Relaxed point defects in GeSiO4 (P3121)

Each is one defect in a periodic cell, named by the atoms that it adds and removes. Nearby atoms may have rearranged, and its site needn't be the most stable one. Unless it was free, the lattice is the bulk crystal's, which may come from another functional.

One interstitial H atom (Ge12HO48Si12, charge -1), relaxed in r2SCAN:
73
Lattice="9.8986 0 0 4.9493 8.5724 0 0 0 11.058" pbc="T T T"
Ge 6.285 2.312 0.035
Ge 3.801 6.582 0.003
O 2.836 2.367 0.571
O 7.912 2.513 0.632
O 5.427 6.82 0.596
O 10.385 6.836 0.577
O 7.806 5.999 1.323
O 5.29 1.733 1.353
O 12.745 6.001 1.355
O 10.325 2.223 1.726
Si 3.733 1.912 1.808
Si 6.286 6.214 1.834
Si 11.216 6.255 1.847
Si 8.761 2.093 1.968
O 5.683 4.787 2.306
O 3.28 0.456 2.384
O 8.285 0.592 2.417
O 10.618 4.873 2.393
O 3.66 2.972 3.058
O 6.206 7.222 3.106
O 11.159 7.331 3.06
O 8.403 3.129 3.191
Ge 4.681 4.259 3.647
Ge 7.23 0.022 3.69
Ge 9.628 4.278 3.701
Ge 7.205 8.529 3.707
O 1.224 1.225 4.31
O 6.178 1.297 4.257
O 3.693 5.567 4.269
O 8.696 5.633 4.301
O 10.647 3.708 5.021
O 5.703 3.774 4.993
O 13.119 8.022 5.062
O 8.198 8.058 5.08
Si 1.32 2.278 5.536
Si 6.3 2.35 5.485
Si 3.804 6.584 5.533
Si 8.793 6.632 5.564
O 7.836 2.538 5.964
O 5.341 6.801 6.002
O 2.842 2.494 6.055
O 10.325 6.82 6.055
O 10.348 1.666 6.757
O 5.491 1.776 6.756
O 7.942 6.01 6.796
O 12.878 5.979 6.796
Ge 8.73 1.925 7.348
Ge 3.855 1.903 7.369
Ge 11.248 6.183 7.409
Ge 6.315 6.282 7.371
O 3.492 0.259 7.869
O 8.105 0.408 7.962
O 10.637 4.659 7.997
O 5.742 4.765 8.004
O 6.287 7.484 8.642
O 3.89 3.064 8.67
O 8.646 3.072 8.663
O 11.199 7.314 8.752
Si 2.41 0.065 9.088
Si 9.679 4.191 9.243
Si 4.782 4.277 9.215
Si 12.133 8.549 9.229
O 1.76 1.496 9.318
O 6.24 1.19 9.735
O 8.745 5.449 9.703
O 3.792 5.472 9.703
O 8.135 8.113 10.432
O 10.523 3.644 10.481
O 5.697 3.849 10.488
O 13.073 8.104 10.475
H 10.273 0.707 11.013
Ge 11.063 2.021 11.045
Ge 8.76 6.596 11.026
